Relaxed structures: P-4m2 InGaSb2(100) [zincblende (110)] on P63/mmc WSe2(0001)

4 cells of InGaSb2(100) on 12 of WSe2(0001), with [001] along [11-20]; the film is strained by +3.3% and −3.6% in the plane and −0.4% along its normal. The learned potential PET-MAD placed the film on the substrate, for up to three pairs of terminations. DFT then relaxed up to 6 Å on each side of the interface, with the rest of the substrate held and the rest of the film rigid, and the same atoms of each slab alone.

The strained slab of P-4m2 InGaSb2(100) [zincblende (110)] alone (20 Ga, 20 In and 40 Sb atoms), relaxed in r2SCAN+rVV10:
80
Lattice="-6.5986 0 0 0 -17.1438 0 0 0 33.6" pbc="T T F"
Sb -2.86 -13.704 6.592
Sb -2.859 -9.419 6.59
Sb -2.86 -5.134 6.591
Sb -2.859 -0.848 6.593
In -4.409 -15.848 7.37
In -4.41 -11.561 7.369
In -4.41 -7.276 7.369
In -4.409 -2.99 7.37
Ga -1.611 -9.412 8.95
Sb -0.046 -15.842 9.015
Ga -1.611 -13.698 8.951
Sb -0.047 -11.556 9.014
Sb -0.046 -7.27 9.015
Ga -1.611 -5.127 8.95
Sb -0.046 -2.985 9.015
Ga -1.61 -0.841 8.951
In -4.881 -15.846 11.23
Sb -3.069 -13.702 11.218
In -4.882 -11.56 11.229
Sb -3.068 -9.416 11.218
In -4.882 -7.274 11.229
Sb -3.068 -5.131 11.219
In -4.881 -2.988 11.229
Sb -3.068 -0.845 11.219
Sb -0.018 -15.854 13.434
Ga -1.578 -13.71 13.435
Sb -0.018 -11.568 13.434
Ga -1.578 -9.424 13.435
Sb -0.018 -7.282 13.434
Ga -1.578 -5.138 13.435
Sb -0.018 -2.996 13.434
Ga -1.578 -0.852 13.435
In -4.886 -15.855 15.648
Sb -3.087 -13.711 15.648
In -4.886 -11.569 15.648
Sb -3.087 -9.425 15.648
In -4.886 -7.283 15.648
Sb -3.087 -5.139 15.648
In -4.886 -2.998 15.648
Sb -3.087 -0.853 15.648
Sb -0.018 -15.854 17.86
Ga -1.578 -13.71 17.861
Sb -0.018 -11.568 17.86
Ga -1.578 -9.424 17.861
Sb -0.018 -7.282 17.86
Ga -1.578 -5.138 17.861
Sb -0.018 -2.996 17.86
Ga -1.578 -0.852 17.861
In -4.886 -15.855 20.074
Sb -3.087 -13.711 20.074
In -4.886 -11.569 20.074
Sb -3.087 -9.425 20.074
In -4.886 -7.283 20.074
Sb -3.087 -5.139 20.074
In -4.886 -2.998 20.074
Sb -3.087 -0.853 20.074
Sb -0.018 -15.854 22.287
Ga -1.578 -13.71 22.287
Sb -0.018 -11.568 22.287
Ga -1.578 -9.424 22.287
Sb -0.018 -7.282 22.287
Ga -1.578 -5.138 22.287
Sb -0.018 -2.996 22.287
Ga -1.578 -0.852 22.287
Sb -3.149 -13.707 24.438
Sb -3.149 -9.421 24.438
Sb -3.149 -5.135 24.438
Sb -3.149 -0.849 24.438
In -4.967 -15.85 24.608
In -4.967 -11.564 24.608
In -4.967 -7.278 24.608
In -4.967 -2.992 24.608
Ga -1.138 -13.711 26.124
Ga -1.138 -9.425 26.124
Ga -1.138 -5.139 26.124
Ga -1.138 -0.853 26.124
Sb -6.505 -15.853 27.01
Sb -6.505 -11.567 27.01
Sb -6.505 -7.282 27.01
Sb -6.505 -2.995 27.01

The interface (20 Ga, 20 In, 40 Sb, 96 Se and 48 W atoms), relaxed in r2SCAN+rVV10:
224
Lattice="-6.5986 0 0 0 -17.1438 0 0 0 60.48" pbc="T T F"
Se -4.942 -16.198 6.771
Se -1.643 -16.198 6.771
Se -6.592 -13.341 6.771
Se -3.293 -13.341 6.771
Se -4.942 -10.484 6.771
Se -1.643 -10.484 6.771
Se -6.592 -7.626 6.771
Se -3.293 -7.626 6.771
Se -4.942 -4.769 6.771
Se -1.643 -4.769 6.771
Se -6.592 -1.912 6.771
Se -3.293 -1.912 6.771
W -6.595 -15.246 8.435
W -3.296 -15.246 8.435
W -4.945 -12.388 8.435
W -1.646 -12.388 8.435
W -6.595 -9.531 8.435
W -3.296 -9.531 8.435
W -4.945 -6.674 8.435
W -1.646 -6.674 8.435
W -6.595 -3.816 8.435
W -3.296 -3.816 8.435
W -4.945 -0.959 8.435
W -1.646 -0.959 8.435
Se -4.945 -16.198 10.095
Se -1.646 -16.198 10.095
Se -6.595 -13.341 10.095
Se -3.296 -13.341 10.095
Se -4.945 -10.484 10.095
Se -1.646 -10.484 10.095
Se -6.595 -7.627 10.095
Se -3.296 -7.627 10.095
Se -4.945 -4.769 10.095
Se -1.646 -4.769 10.095
Se -6.595 -1.912 10.095
Se -3.296 -1.912 10.095
Se -3.299 -15.239 13.411
Se 0 -15.239 13.411
Se -4.949 -12.382 13.411
Se -1.65 -12.382 13.411
Se -3.299 -9.524 13.411
Se 0 -9.524 13.411
Se -4.949 -6.667 13.411
Se -1.65 -6.667 13.411
Se -3.299 -3.81 13.411
Se 0 -3.81 13.411
Se -4.949 -0.952 13.411
Se -1.65 -0.952 13.411
W -4.949 -16.191 15.077
W -1.65 -16.191 15.077
W -3.299 -13.334 15.077
W 0 -13.334 15.077
W -4.949 -10.477 15.077
W -1.65 -10.477 15.077
W -3.299 -7.619 15.077
W 0 -7.619 15.077
W -4.949 -4.762 15.077
W -1.65 -4.762 15.077
W -3.299 -1.905 15.077
W 0 -1.905 15.077
Se -3.299 -15.239 16.744
Se 0 -15.239 16.744
Se -4.949 -12.382 16.744
Se -1.65 -12.382 16.744
Se -3.299 -9.524 16.744
Se 0 -9.524 16.744
Se -4.949 -6.667 16.744
Se -1.65 -6.667 16.744
Se -3.299 -3.81 16.744
Se 0 -3.81 16.744
Se -4.949 -0.952 16.744
Se -1.65 -0.952 16.744
Se -4.949 -16.191 19.953
Se -1.65 -16.191 19.953
Se -3.299 -13.334 19.953
Se 0 -13.334 19.953
Se -4.949 -10.477 19.953
Se -1.65 -10.477 19.953
Se -3.299 -7.619 19.953
Se 0 -7.619 19.953
Se -4.949 -4.762 19.953
Se -1.65 -4.762 19.953
Se -3.299 -1.905 19.953
Se 0 -1.905 19.953
W -3.299 -15.239 21.619
W 0 -15.239 21.619
W -4.949 -12.382 21.619
W -1.65 -12.382 21.619
W -3.299 -9.524 21.619
W 0 -9.524 21.619
W -4.949 -6.667 21.619
W -1.65 -6.667 21.619
W -3.299 -3.81 21.619
W 0 -3.81 21.619
W -4.949 -0.952 21.619
W -1.65 -0.952 21.619
Se -4.949 -16.191 23.285
Se -1.65 -16.191 23.285
Se -3.299 -13.334 23.285
Se 0 -13.334 23.285
Se -4.949 -10.477 23.285
Se -1.65 -10.477 23.285
Se -3.299 -7.619 23.285
Se 0 -7.619 23.285
Se -4.949 -4.762 23.285
Se -1.65 -4.762 23.285
Se -3.299 -1.905 23.285
Se 0 -1.905 23.285
Se -3.301 -15.243 26.572
Se -0.003 -15.25 26.57
Se -4.948 -12.382 26.558
Se -1.647 -12.382 26.556
Se -3.302 -9.523 26.568
Se -0.003 -9.521 26.566
Se -4.953 -6.677 26.57
Se -1.655 -6.672 26.57
Se -3.308 -3.81 26.559
Se -0.009 -3.809 26.558
Se -4.954 -0.95 26.57
Se -1.653 -0.95 26.569
W -4.953 -16.193 28.241
W -1.652 -16.194 28.244
W -6.595 -13.341 28.221
W -3.298 -13.329 28.226
W -4.954 -10.48 28.229
W -1.649 -10.478 28.229
W -3.301 -7.621 28.242
W -0.004 -7.622 28.24
W -4.962 -4.767 28.221
W -1.655 -4.761 28.226
W -3.304 -1.903 28.23
W -0.004 -1.91 28.232
Se -3.304 -15.226 29.897
Se -0.003 -15.236 29.91
Se -4.951 -12.384 29.895
Se -1.637 -12.385 29.878
Se -3.304 -9.537 29.895
Se -0.002 -9.529 29.906
Se -4.954 -6.665 29.907
Se -1.651 -6.659 29.902
Se -3.316 -3.814 29.869
Se -0.007 -3.813 29.9
Se -4.954 -0.958 29.906
Se -1.651 -0.962 29.902
Sb -2.79 -16.614 33.281
Sb -2.844 -12.329 33.301
Sb -2.796 -8.054 33.285
Sb -2.724 -3.758 33.326
Ga -4.061 -14.488 34.166
Ga -4.066 -10.178 34.175
Ga -4.005 -5.895 34.161
Ga -4.009 -1.624 34.161
In -1.243 -16.631 35.672
In -1.254 -12.333 35.664
In -1.242 -8.03 35.671
In -1.214 -3.759 35.727
Sb -6.053 -14.48 35.882
Sb -6.057 -10.185 35.889
Sb -6.014 -5.904 35.872
Sb -6.015 -1.614 35.874
Sb -2.9 -16.617 37.984
Sb -2.905 -12.335 37.983
Sb -2.9 -8.049 37.983
Sb -2.908 -3.762 38.001
Ga -4.477 -14.476 38.053
Ga -4.475 -10.192 38.056
Ga -4.471 -5.912 38.059
Ga -4.47 -1.612 38.06
In -1.198 -16.621 40.237
Sb -5.997 -14.476 40.237
In -1.198 -12.335 40.237
Sb -5.997 -10.191 40.237
In -1.198 -8.049 40.237
Sb -5.997 -5.905 40.237
In -1.198 -3.763 40.237
Sb -5.997 -1.619 40.237
Sb -2.929 -16.62 42.45
Sb -2.929 -12.334 42.45
Sb -2.929 -8.048 42.45
Sb -2.929 -3.762 42.45
Ga -4.489 -14.476 42.45
Ga -4.489 -10.19 42.45
Ga -4.489 -5.904 42.45
Ga -4.489 -1.618 42.45
In -1.198 -16.621 44.663
Sb -5.997 -14.476 44.663
In -1.198 -12.335 44.663
Sb -5.997 -10.191 44.663
In -1.198 -8.049 44.663
Sb -5.997 -5.905 44.663
In -1.198 -3.763 44.663
Sb -5.997 -1.619 44.663
Sb -2.929 -16.62 46.876
Ga -4.489 -14.476 46.877
Sb -2.929 -12.334 46.876
Ga -4.489 -10.19 46.877
Sb -2.929 -8.048 46.876
Ga -4.489 -5.904 46.877
Sb -2.929 -3.762 46.876
Ga -4.489 -1.618 46.877
In -1.198 -16.621 49.09
Sb -5.997 -14.476 49.09
In -1.198 -12.335 49.09
Sb -5.997 -10.191 49.09
In -1.198 -8.049 49.09
Sb -5.997 -5.905 49.09
In -1.198 -3.763 49.09
Sb -5.997 -1.619 49.09
Sb -2.974 -16.615 51.297
Sb -2.974 -12.329 51.297
Sb -2.974 -8.043 51.297
Sb -2.974 -3.757 51.297
Ga -4.541 -14.47 51.357
Ga -4.541 -10.184 51.357
Ga -4.541 -5.898 51.357
Ga -4.541 -1.612 51.357
In -0.74 -16.62 52.944
In -0.74 -12.334 52.944
In -0.74 -8.048 52.944
In -0.74 -3.762 52.944
Sb -5.788 -14.477 53.72
Sb -5.788 -10.191 53.72
Sb -5.788 -5.905 53.72
Sb -5.788 -1.619 53.72

The strained slab of P-4m2 InGaSb2(100) [zincblende (110)] alone (20 Ga, 20 In and 40 Sb atoms), relaxed in r2SCAN+rVV10:
80
Lattice="-6.5986 0 0 0 -17.1438 0 0 0 33.6" pbc="T T F"
Sb -2.788 -16.624 6.582
Sb -2.788 -12.339 6.582
Sb -2.789 -8.053 6.584
Sb -2.789 -3.766 6.583
Ga -4.021 -14.482 7.476
Ga -4.021 -10.197 7.476
Ga -4.021 -5.909 7.476
Ga -4.021 -1.623 7.476
In -1.23 -16.622 8.968
In -1.231 -12.337 8.968
In -1.23 -8.051 8.969
In -1.231 -3.764 8.969
Sb -6.027 -14.479 9.184
Sb -6.027 -10.194 9.185
Sb -6.027 -5.907 9.185
Sb -6.027 -1.621 9.185
Sb -2.894 -16.624 11.281
Sb -2.894 -12.338 11.281
Sb -2.894 -8.052 11.281
Sb -2.894 -3.766 11.281
Ga -4.465 -14.481 11.361
Ga -4.465 -10.195 11.361
Ga -4.465 -5.909 11.361
Ga -4.465 -1.623 11.361
In -1.194 -16.628 13.536
Sb -5.993 -14.483 13.536
In -1.194 -12.342 13.536
Sb -5.993 -10.197 13.536
In -1.194 -8.056 13.536
Sb -5.993 -5.911 13.536
In -1.194 -3.77 13.536
Sb -5.993 -1.625 13.536
Sb -2.924 -16.627 15.749
Ga -4.484 -14.482 15.749
Sb -2.924 -12.34 15.749
Ga -4.484 -10.196 15.749
Sb -2.924 -8.055 15.749
Ga -4.484 -5.91 15.749
Sb -2.924 -3.769 15.749
Ga -4.484 -1.624 15.749
In -1.194 -16.628 17.962
Sb -5.993 -14.483 17.962
In -1.194 -12.342 17.962
Sb -5.993 -10.197 17.962
In -1.194 -8.056 17.962
Sb -5.993 -5.911 17.962
In -1.194 -3.77 17.962
Sb -5.993 -1.625 17.962
Sb -2.924 -16.627 20.175
Ga -4.484 -14.482 20.176
Sb -2.924 -12.34 20.175
Ga -4.484 -10.196 20.176
Sb -2.924 -8.055 20.175
Ga -4.484 -5.91 20.176
Sb -2.924 -3.769 20.175
Ga -4.484 -1.624 20.176
In -1.194 -16.628 22.389
Sb -5.993 -14.483 22.389
In -1.194 -12.342 22.389
Sb -5.993 -10.197 22.389
In -1.194 -8.056 22.389
Sb -5.993 -5.911 22.389
In -1.194 -3.77 22.389
Sb -5.993 -1.625 22.389
Sb -2.97 -16.621 24.595
Sb -2.97 -12.335 24.595
Sb -2.97 -8.049 24.595
Sb -2.97 -3.763 24.595
Ga -4.537 -14.477 24.656
Ga -4.537 -10.191 24.656
Ga -4.537 -5.905 24.656
Ga -4.537 -1.619 24.656
In -0.736 -16.627 26.243
In -0.736 -12.341 26.243
In -0.736 -8.055 26.243
In -0.736 -3.769 26.243
Sb -5.784 -14.484 27.019
Sb -5.784 -10.198 27.019
Sb -5.784 -5.912 27.019
Sb -5.784 -1.626 27.019
